Relaxed structures: P6422 TaSi2(10-10) on C2/m HgCdO2(100)

3 cells of TaSi2(10-10) on 4 of HgCdO2(100), with [0001] along [001]; the film is strained by −1.3% and −3.1% in the plane and +1.0% along its normal. The learned potential PET-MAD placed the film on the substrate, for up to three pairs of terminations. DFT then relaxed up to 6 Å on each side of the interface, with the rest of the substrate held and the rest of the film rigid, and the same atoms of each slab alone.

The strained slab of P6422 TaSi2(10-10) alone (54 Si and 27 Ta atoms), relaxed in r2SCAN+rVV10:
81
Lattice="0 6.4658 0 -13.853 0 0 0 0 25.6" pbc="T T F"
Ta -13.56 4.229 7.067
Ta -8.943 4.229 7.067
Ta -4.325 4.229 7.067
Si -9.957 2.017 7.392
Si -5.339 2.017 7.391
Si -0.721 2.017 7.391
Si -12.543 6.44 7.394
Si -7.925 6.441 7.394
Si -3.307 6.44 7.395
Si -11.252 4.231 8.132
Si -6.634 4.231 8.132
Si -2.016 4.231 8.132
Ta -12.375 2.064 8.927
Ta -7.758 2.064 8.927
Ta -3.14 2.064 8.927
Ta -10.127 6.397 8.927
Ta -5.509 6.397 8.927
Ta -0.891 6.397 8.927
Si -13.56 4.231 9.709
Si -8.942 4.231 9.709
Si -4.324 4.231 9.709
Si -10.032 2.086 10.321
Si -5.414 2.086 10.321
Si -0.796 2.086 10.321
Si -12.47 6.374 10.32
Si -7.852 6.374 10.32
Si -3.235 6.374 10.32
Ta -11.251 4.23 11.019
Ta -6.633 4.23 11.019
Ta -2.016 4.23 11.019
Si -12.452 2.061 11.639
Si -7.834 2.061 11.639
Si -3.216 2.061 11.639
Si -10.049 6.399 11.639
Si -5.431 6.399 11.639
Si -0.814 6.399 11.639
Si -13.56 4.23 12.339
Si -8.942 4.23 12.339
Si -4.325 4.23 12.339
Ta -10.097 2.057 13.092
Ta -5.479 2.057 13.092
Ta -0.861 2.057 13.092
Ta -12.404 6.402 13.089
Ta -7.786 6.402 13.089
Ta -3.168 6.402 13.089
Si -11.252 4.23 13.86
Si -6.634 4.23 13.86
Si -2.017 4.23 13.86
Si -12.37 2.087 14.494
Si -7.752 2.087 14.494
Si -3.135 2.087 14.494
Si -10.131 6.372 14.495
Si -5.513 6.372 14.495
Si -0.896 6.372 14.495
Ta -13.561 4.228 15.141
Ta -8.944 4.228 15.141
Ta -4.326 4.228 15.141
Si -10.182 2.072 15.781
Si -5.564 2.072 15.781
Si -0.946 2.072 15.781
Si -12.32 6.384 15.779
Si -7.702 6.384 15.779
Si -3.084 6.384 15.779
Si -11.25 4.228 16.607
Si -6.632 4.228 16.607
Si -2.014 4.228 16.607
Ta -12.475 2.04 17.205
Ta -7.857 2.04 17.205
Ta -3.24 2.04 17.205
Ta -10.025 6.414 17.208
Ta -5.407 6.414 17.208
Ta -0.789 6.414 17.208
Si -13.564 4.223 17.956
Si -8.946 4.223 17.956
Si -4.328 4.223 17.956
Si -12.221 6.157 18.442
Si -7.604 6.157 18.442
Si -2.986 6.157 18.442
Si -10.283 2.294 18.451
Si -5.665 2.294 18.451
Si -1.047 2.294 18.451

The interface (32 Cd, 32 Hg, 64 O, 54 Si and 27 Ta atoms), relaxed in r2SCAN+rVV10:
209
Lattice="0 6.4658 0 -13.853 0 0 0 0 50.4" pbc="T T F"
O -12.12 3.6 7.555
O -8.657 3.6 7.555
O -5.194 3.6 7.555
O -1.731 3.6 7.555
Hg -12.12 5.488 8.079
Hg -8.657 5.488 8.079
Hg -5.194 5.488 8.079
Hg -1.73 5.488 8.079
Cd -10.39 2.368 8.187
Cd -6.927 2.368 8.187
Cd -3.464 2.368 8.187
Cd 0 2.368 8.187
O -12.122 0.922 8.63
O -8.659 0.922 8.63
O -5.196 0.922 8.63
O -1.732 0.922 8.63
O -10.389 2.713 10.432
O -6.926 2.713 10.432
O -3.463 2.713 10.432
O 0.001 2.713 10.432
Cd -12.122 1.331 10.966
Cd -8.659 1.331 10.966
Cd -5.196 1.331 10.966
Cd -1.732 1.331 10.966
Hg -10.39 4.574 11.044
Hg -6.926 4.574 11.044
Hg -3.463 4.574 11.044
Hg 0 4.574 11.044
O -10.391 6.443 11.637
O -6.928 6.443 11.637
O -3.465 6.443 11.637
O -0.002 6.443 11.637
O -12.121 1.889 13.207
O -8.658 1.889 13.207
O -5.195 1.889 13.207
O -1.732 1.889 13.207
Cd -10.39 0.526 13.892
Cd -6.927 0.526 13.892
Cd -3.463 0.526 13.892
Cd 0 0.526 13.892
Hg -12.121 3.759 13.892
Hg -8.658 3.759 13.892
Hg -5.195 3.759 13.892
Hg -1.732 3.759 13.892
O -12.121 5.628 14.578
O -8.658 5.628 14.578
O -5.195 5.628 14.578
O -1.732 5.628 14.578
O -10.39 1.137 16.12
O -6.927 1.137 16.12
O -3.463 1.137 16.12
O 0 1.137 16.12
Hg -10.39 3.007 16.806
Hg -6.927 3.007 16.806
Hg -3.463 3.007 16.806
Hg 0 3.007 16.806
Cd -12.121 6.24 16.806
Cd -8.658 6.24 16.806
Cd -5.195 6.24 16.806
Cd -1.732 6.24 16.806
O -10.39 4.877 17.492
O -6.927 4.877 17.492
O -3.463 4.877 17.492
O 0 4.877 17.492
O -12.121 0.385 19.035
O -8.658 0.385 19.035
O -5.195 0.385 19.035
O -1.732 0.385 19.035
Hg -12.121 2.255 19.72
Hg -8.658 2.255 19.72
Hg -5.195 2.255 19.72
Hg -1.732 2.255 19.72
Cd -10.39 5.488 19.72
Cd -6.927 5.488 19.72
Cd -3.463 5.488 19.72
Cd 0 5.488 19.72
O -12.121 4.125 20.406
O -8.658 4.125 20.406
O -5.195 4.125 20.406
O -1.732 4.125 20.406
O -10.39 6.099 21.948
O -6.927 6.099 21.948
O -3.463 6.099 21.948
O 0 6.099 21.948
Hg -10.39 1.503 22.634
Hg -6.927 1.503 22.634
Hg -3.463 1.503 22.634
Hg 0 1.503 22.634
Cd -12.121 4.736 22.634
Cd -8.658 4.736 22.634
Cd -5.195 4.736 22.634
Cd -1.732 4.736 22.634
O -10.39 3.373 23.319
O -6.927 3.373 23.319
O -3.463 3.373 23.319
O 0 3.373 23.319
O -12.134 5.283 24.859
O -8.649 5.258 24.882
O -5.152 5.316 24.883
O -1.768 5.348 24.877
Cd -10.413 3.906 25.464
Cd -6.872 3.929 25.486
Cd -0.049 3.965 25.496
Hg -12.164 0.647 25.587
Hg -8.641 0.635 25.568
Cd -3.445 3.993 25.581
Hg -5.139 0.667 25.66
Hg -1.765 0.693 25.679
O -8.641 2.524 26.149
O -12.169 2.529 26.194
O -5.138 2.547 26.306
O -1.762 2.574 26.336
O -6.833 4.633 27.638
O -0.004 4.801 27.608
O -10.428 4.521 27.653
O -3.41 4.843 27.918
Cd -8.643 3.423 28.143
Cd -12.207 3.421 28.207
Cd -5.11 3.391 28.342
Cd -1.739 3.372 28.398
Hg -0.573 6.093 29.141
Hg -10.533 6.001 29.17
Hg -6.524 5.978 29.222
O -13.709 2.475 29.463
O -3.523 2.559 29.66
O -7.653 2.66 29.809
Hg -3.503 5.95 29.826
O -11.54 2.915 30.906
Si -13.108 2.466 30.973
Si -3.449 2.642 31.294
Si -1.353 0.166 31.394
Si -7.98 2.715 31.382
Si -10.684 0.124 31.485
Si -6.126 0.163 31.506
Si -4.791 4.618 32.085
Si -0.173 4.646 32.138
Si -9.327 4.683 32.112
Ta -3.686 0.39 32.733
Ta -10.491 2.457 32.731
Ta -12.91 0.369 32.85
Ta -1.263 2.402 32.793
Ta -8.322 0.459 32.864
Ta -5.861 2.425 32.866
Si -2.465 4.644 33.407
Si -7.085 4.665 33.376
Si -11.673 4.674 33.495
Si -1.404 0.314 34.237
Si -10.631 0.366 34.249
Si -12.761 2.534 34.16
Si -8.15 2.545 34.25
Si -3.535 2.494 34.218
Si -6.013 0.313 34.252
Ta -4.77 4.65 34.864
Ta -9.382 4.674 34.87
Ta -0.151 4.664 34.889
Si -3.589 0.346 35.52
Si -12.817 0.368 35.51
Si -8.197 0.364 35.522
Si -10.584 2.511 35.508
Si -5.966 2.495 35.515
Si -1.341 2.492 35.493
Si -11.697 4.665 36.175
Si -7.077 4.663 36.175
Si -2.465 4.658 36.17
Ta -10.541 0.37 36.96
Ta -5.924 0.37 36.96
Ta -1.306 0.37 36.96
Ta -12.852 2.49 36.963
Ta -8.234 2.49 36.963
Ta -3.616 2.49 36.963
Si -9.389 4.663 37.726
Si -4.772 4.663 37.726
Si -0.154 4.663 37.726
Si -12.902 0.356 38.381
Si -8.284 0.356 38.381
Si -3.667 0.356 38.381
Si -10.491 2.504 38.377
Si -5.874 2.504 38.377
Si -1.256 2.504 38.377
Ta -11.699 4.661 39.001
Ta -7.081 4.661 39.001
Ta -2.463 4.661 39.001
Si -10.51 0.348 39.703
Si -5.893 0.348 39.703
Si -1.275 0.348 39.703
Si -12.887 2.511 39.702
Si -8.269 2.511 39.702
Si -3.652 2.511 39.702
Si -9.387 4.664 40.289
Si -4.769 4.664 40.289
Si -0.151 4.664 40.289
Ta -12.86 0.357 41.088
Ta -8.243 0.357 41.088
Ta -3.625 0.357 41.088
Ta -10.535 2.505 41.086
Ta -5.918 2.505 41.086
Ta -1.3 2.505 41.086
Si -11.702 4.661 41.875
Si -7.085 4.661 41.875
Si -2.467 4.661 41.875
Si -10.481 0.405 42.586
Si -5.863 0.405 42.586
Si -1.246 0.405 42.586
Si -12.922 2.445 42.596
Si -8.304 2.445 42.596
Si -3.687 2.445 42.596
Ta -9.395 4.658 42.909
Ta -4.778 4.658 42.909
Ta -0.16 4.658 42.909

The strained slab of P6422 TaSi2(10-10) alone (54 Si and 27 Ta atoms), relaxed in r2SCAN+rVV10:
81
Lattice="0 6.4658 0 -13.853 0 0 0 0 25.6" pbc="T T F"
Si -10.688 0.074 7.045
Si -6.07 0.073 7.046
Si -1.452 0.073 7.045
Si -12.696 2.73 7.046
Si -8.078 2.731 7.047
Si -3.46 2.73 7.046
Si -9.384 4.634 7.614
Si -4.766 4.634 7.614
Si -0.148 4.634 7.614
Ta -12.91 0.376 8.339
Ta -8.292 0.376 8.339
Ta -3.674 0.376 8.339
Ta -10.474 2.426 8.338
Ta -5.856 2.426 8.338
Ta -1.239 2.426 8.338
Si -11.692 4.634 8.979
Si -7.075 4.634 8.978
Si -2.457 4.634 8.978
Si -10.614 0.298 9.741
Si -5.996 0.298 9.741
Si -1.378 0.298 9.741
Si -12.77 2.503 9.742
Si -8.153 2.503 9.742
Si -3.535 2.503 9.742
Ta -9.384 4.633 10.437
Ta -4.766 4.633 10.437
Ta -0.148 4.633 10.437
Si -12.804 0.329 11.049
Si -8.186 0.328 11.049
Si -3.568 0.328 11.049
Si -10.581 2.472 11.049
Si -5.963 2.472 11.049
Si -1.346 2.472 11.049
Si -11.693 4.633 11.727
Si -7.075 4.633 11.727
Si -2.458 4.633 11.727
Ta -10.537 0.34 12.504
Ta -5.92 0.34 12.504
Ta -1.302 0.34 12.504
Ta -12.848 2.46 12.507
Ta -8.23 2.46 12.507
Ta -3.612 2.46 12.507
Si -9.385 4.633 13.27
Si -4.768 4.633 13.27
Si -0.15 4.633 13.27
Si -12.898 0.326 13.924
Si -8.28 0.326 13.924
Si -3.662 0.326 13.924
Si -10.487 2.474 13.921
Si -5.869 2.474 13.921
Si -1.252 2.474 13.921
Ta -11.695 4.631 14.544
Ta -7.077 4.631 14.544
Ta -2.459 4.631 14.544
Si -10.506 0.318 15.247
Si -5.888 0.318 15.247
Si -1.271 0.318 15.247
Si -12.883 2.481 15.246
Si -8.265 2.481 15.246
Si -3.648 2.481 15.246
Si -9.383 4.634 15.833
Si -4.765 4.634 15.833
Si -0.147 4.634 15.833
Ta -12.856 0.327 16.631
Ta -8.239 0.327 16.631
Ta -3.621 0.327 16.631
Ta -10.531 2.474 16.63
Ta -5.913 2.474 16.63
Ta -1.296 2.474 16.63
Si -11.698 4.631 17.419
Si -7.08 4.631 17.419
Si -2.463 4.631 17.419
Si -10.477 0.375 18.13
Si -5.859 0.375 18.13
Si -1.242 0.375 18.13
Si -12.918 2.415 18.14
Si -8.3 2.415 18.14
Si -3.682 2.415 18.14
Ta -9.391 4.628 18.453
Ta -4.773 4.628 18.453
Ta -0.156 4.628 18.453
